Relaxed point defects in VHfO3 (R-3)

Each is one defect in a periodic cell, named by the atoms that it adds and removes. Nearby atoms may have rearranged, and its site needn't be the most stable one. Unless it was free, the lattice is the bulk crystal's, which may come from another functional.

One V vacancy (Hf16O48V15, net moment 1 μB), relaxed in r2SCAN+U:
79
Lattice="5.3534 -9.2724 0 -16.0602 9.2724 0 5.3534 -3.0908 -9.5478" pbc="T T T"
V -2.688 -4.626 -9.306
V 2.687 -4.628 -9.311
V -5.352 -0.021 -9.317
V 0.001 -0.001 -9.342
O 6.214 -7.549 -8.328
O 3.742 -6.272 -8.342
O 0.754 -4.776 -8.268
O -1.79 -2.891 -8.341
O 3.559 -2.896 -8.264
O -4.275 -1.636 -8.272
O 1.076 -1.601 -8.318
O -7.302 -0.112 -8.343
O -1.918 -0.133 -8.307
O -4.523 1.729 -8.301
O -6.95 3.033 -8.283
O -9.969 4.519 -8.293
Hf 0.009 -3.073 -7.461
Hf -8.043 1.54 -7.478
Hf -2.687 1.543 -7.473
Hf -10.7 6.152 -7.283
Hf -2.675 -1.551 -6.853
Hf 8.045 -10.815 -6.84
Hf 5.342 -6.186 -6.843
Hf -5.356 3.087 -6.817
O 4.523 -4.566 -6.067
O -6.147 -1.52 -6.051
O 7.279 -9.13 -5.998
O 4.267 -7.691 -6.002
O 1.826 -6.375 -5.999
O -0.857 -4.531 -5.951
O -3.576 -3.179 -6.049
O 1.593 -3.024 -5.99
O -0.845 -1.732 -5.993
O -3.483 0.109 -5.986
O -6.361 1.515 -5.96
O -8.849 2.943 -5.993
V -2.719 -4.602 -4.984
V 2.691 -4.623 -4.987
V -5.366 -0.054 -4.985
V 0.001 -0.001 -4.98
V -2.684 1.543 -4.553
V -0.006 -3.086 -4.539
V -8.025 1.545 -4.546
O 3.531 -6.006 -3.551
O 1.056 -4.7 -3.56
O -1.965 -3.221 -3.576
O -4.461 -1.134 -3.595
O -6.935 -0.07 -3.573
O -4.668 1.422 -3.624
O -7.153 3.33 -3.622
O -9.465 4.428 -3.6
O 0.839 -1.358 -3.533
O -1.598 -0.047 -3.538
O -9.944 1.406 -3.536
O -12.783 6.032 -3.524
Hf 0.004 -6.172 -2.719
Hf -2.7 -1.527 -2.723
Hf -10.7 3.104 -2.726
Hf -13.379 7.702 -2.709
Hf 2.683 -4.619 -2.072
Hf 5.359 -9.274 -2.042
Hf -2.684 -4.631 -2.038
Hf -5.363 0.007 -2.036
O 1.595 -6.155 -1.254
O 4.605 -7.586 -1.232
O -0.84 -4.816 -1.24
O 1.929 -2.96 -1.183
O -3.451 -2.946 -1.241
O -6.425 -1.486 -1.219
O -1.095 -1.495 -1.234
O -8.877 -0.185 -1.212
O -3.536 -0.186 -1.203
O -6.135 1.695 -1.246
O -9.102 3.156 -1.201
O -11.534 4.457 -1.242
V 2.691 -7.73 -0.211
V 0.002 -3.077 -0.211
V -8.046 1.539 -0.202
V -10.714 6.182 -0.201
